Relaxed surfaces of MgCd3S4 (P-4m2)

Miller indices refer to the conventional cell with roughly a = 4.1 Å, c = 11.6 Å. A slab's termination, or an adsorbate's site, needn't be the most stable one. Unless it was free, the lattice is the bulk crystal's, which may come from another functional.

A (100) slab (9 Cd, 3 Mg and 12 S atoms), relaxed in r2SCAN with the first 8 atoms held:
24
Lattice="4.1223 0 0 0 11.6182 0 0 0 24.6857" pbc="T T F"
Mg 0 0 11.312
S 2.061 1.34 11.312
Cd 0 5.809 11.312
S 2.061 7.296 11.312
Cd 2.061 2.834 13.373
S 0 4.322 13.373
Cd 2.061 8.784 13.373
S 0 10.278 13.373
S 2.061 7.389 7.042
S 2.061 1.378 7.072
Mg 0 0.311 7.568
Cd 0 6.181 7.633
Cd 2.061 2.782 9.163
Cd 2.061 8.74 9.178
S 0 4.291 9.258
S 0 10.24 9.289
S 2.061 1.333 15.429
S 2.061 7.239 15.403
Cd 0 5.748 15.527
Mg 0 11.611 15.475
Cd 2.061 9.123 17.036
Cd 2.061 3.209 17.075
S 0 10.343 17.545
S 0 4.408 17.665

A (114) slab (15 Cd, 5 Mg and 20 S atoms), relaxed in r2SCAN:
40
Lattice="5.8298 0 0 0 16.4599 0 0 0 22.7689" pbc="T T F"
S 1.448 4.101 7.066
S 1.439 8.255 7.1
S 1.522 16.356 7.124
S 1.4 12.405 7.288
Cd 2.621 2.024 7.653
Cd 2.623 6.176 7.667
Cd 2.609 10.322 7.731
Mg 2.67 14.36 7.696
Cd 0.125 4.106 9.217
Cd 0.123 16.396 9.22
S 4.492 2.023 9.311
S 4.479 6.185 9.331
Cd 0.121 8.269 9.254
Mg 0.075 12.326 9.317
S 4.468 14.319 9.293
S 4.458 10.336 9.414
S 1.52 12.245 11.344
Cd 3.02 2.036 11.384
S 1.525 4.111 11.379
Cd 2.996 6.195 11.396
S 1.52 8.286 11.425
Mg 2.998 10.265 11.384
Cd 2.996 14.336 11.373
S 1.525 16.42 11.39
S 4.458 10.195 13.355
S 4.479 14.346 13.438
S 4.492 2.048 13.458
Cd 0.123 4.134 13.549
S 4.468 6.212 13.476
Mg 0.075 8.205 13.452
Cd 0.121 12.262 13.515
Cd 0.125 16.425 13.552
Cd 2.609 10.209 15.038
Cd 2.621 2.047 15.116
Mg 2.67 6.171 15.073
Cd 2.623 14.355 15.102
S 1.4 8.126 15.481
S 1.522 4.175 15.645
S 1.439 12.276 15.669
S 1.448 16.43 15.703

A (001) slab (6 Cd, 2 Mg and 8 S atoms), relaxed in r2SCAN:
16
Lattice="5.8298 0 0 0 5.8298 0 0 0 25.9982" pbc="T T F"
Cd 0 0 8.353
S 1.638 1.638 8.625
S 4.192 4.192 8.625
Cd 2.915 0 10.151
Cd 0 2.915 10.151
S 4.399 1.431 11.658
S 1.431 4.399 11.658
Mg 0 0 13.048
Mg 2.915 2.915 12.951
S 1.484 1.484 14.34
S 4.346 4.346 14.34
Cd 2.915 0 15.848
Cd 0 2.915 15.848
S 4.553 1.277 17.373
S 1.277 4.553 17.373
Cd 2.915 2.915 17.645

A (201) slab (18 Cd, 6 Mg and 24 S atoms), relaxed in r2SCAN with the first 18 atoms held:
48
Lattice="4.1223 0 0 0 23.5992 0 0 0 26.2956" pbc="T T F"
S 2.061 12.039 10.988
Cd 2.061 1.711 11.249
S 0 3.176 11.509
Cd 0 16.439 11.769
S 2.061 17.903 12.028
Cd 2.061 7.569 12.288
S 0 9.04 12.549
Mg 0 22.159 12.783
S 2.061 23.478 13.017
Cd 2.061 13.15 13.278
S 0 14.615 13.538
Cd 0 4.28 13.798
S 2.061 5.744 14.058
Cd 2.061 19.008 14.318
S 0 20.48 14.579
Mg 0 9.999 14.813
S 2.061 11.319 15.047
Cd 2.061 0.991 15.308
S 0 4.123 7.29
Cd 2.061 2.898 7.662
S 2.061 18.906 7.8
Cd 0 17.645 8.157
S 0 9.885 8.442
Cd 2.061 8.59 8.731
S 2.061 0.628 8.768
Mg 0 23.08 9.161
S 0 15.406 9.281
Cd 0 5.004 9.71
Cd 2.061 14.09 9.722
S 2.061 6.437 9.974
Cd 2.061 19.676 10.252
S 0 21.167 10.508
Mg 0 10.691 10.746
S 0 2.469 15.486
Cd 0 15.604 16.042
S 2.061 17.103 15.959
Cd 2.061 6.789 16.478
S 0 8.248 16.511
Mg 0 21.627 16.943
S 2.061 22.877 17.046
Cd 0 3.956 17.496
Cd 2.061 12.495 17.538
S 0 13.877 17.745
Cd 2.061 18.758 17.878
S 2.061 5.035 18.277
Mg 0 9.667 18.503
S 0 19.823 18.596
S 2.061 10.545 19.169
